Crystal record: Na2Au2SeS5 (C2)

This crystal was derived from KAuS3 (C2/c; itself a constructed crystal) by replacing 16.7% of the S by Se in an ordered pattern, then replacing K by Na.

Structure relaxed by HSE06 in the program VASP. Also run on that structure: TPSS (VASP). Relaxed separately: r2SCAN (VASP).

Computing times, on virtual CPUs of a shared Intel Xeon server
Method | k-points | One run
HSE06 (VASP) | 3×3×3 | 4.6 min on 8 CPUs
r2SCAN (VASP) | 5×5×4 | 5.3 min on 1 CPU
TPSS (VASP) | 5×5×4 | 4.3 min on 2 CPUs
OFR2 (VASP) | 5×5×4 | 5.8 min on 2 CPUs
revM11 (VASP) | 3×3×2 | 4.6 min on 6 CPUs
One run is the wall time to compute the 10-atom cell from scratch, at fixed geometry with those k-points, plus any analysis of its bands, orbitals and charges, which differs between methods. Semilocal runs correct the energies, forces and stresses of HSE06 (VASP) for a coarse k-mesh, and a single run's time leaves them out.

The formation energy's elemental references include the S8 molecule. The HSE06 k-mesh is coarse, which can put its gap about 0.05 eV off.

The crystal is monoclinic (C2). Its primitive cell in JSON:
{"lattice_angstrom": [[3.2956, -5.5415, 0.3316], [3.2956, 5.5415, 0.3316], [-1.0127, 0.0, 7.0704]], "species": ["Se", "S", "S", "S", "S", "S", "Na", "Na", "Au", "Au"], "fractional": [[0.2091, 0.7909, 0.75], [0.8001, 0.1999, 0.25], [0.1117, 0.2885, 0.3985], [0.8766, 0.7077, 0.5921], [0.7115, 0.8883, 0.1015], [0.2923, 0.1234, 0.9079], [0.8762, 0.1238, 0.75], [0.1266, 0.8734, 0.25], [0.5851, 0.4149, 0.75], [0.4107, 0.5893, 0.25]]}

Method | Band gap (eV) | Formation energy (eV/atom) | Volume per atom (Å³) | Harmonic-mean electron mass (m_e)
HSE06 | 2.41 | −0.392 | 26.20 | n/a
r2SCAN | 1.63 | −0.445 | 24.25 | 0.534
TPSS | 1.61 | n/a | n/a | n/a

In HSE06 the gap is indirect; the valence edge is mainly S p and Se p. revM11 typically makes a semiconductor's gap 4.3 eV too wide. The hybrid revM11 in the program VASP disagrees on the band gap, giving 7.12 eV. The machine-learned potential MACE-MPA-0+D3(BJ) has no result, as it relaxes the parent to another structure.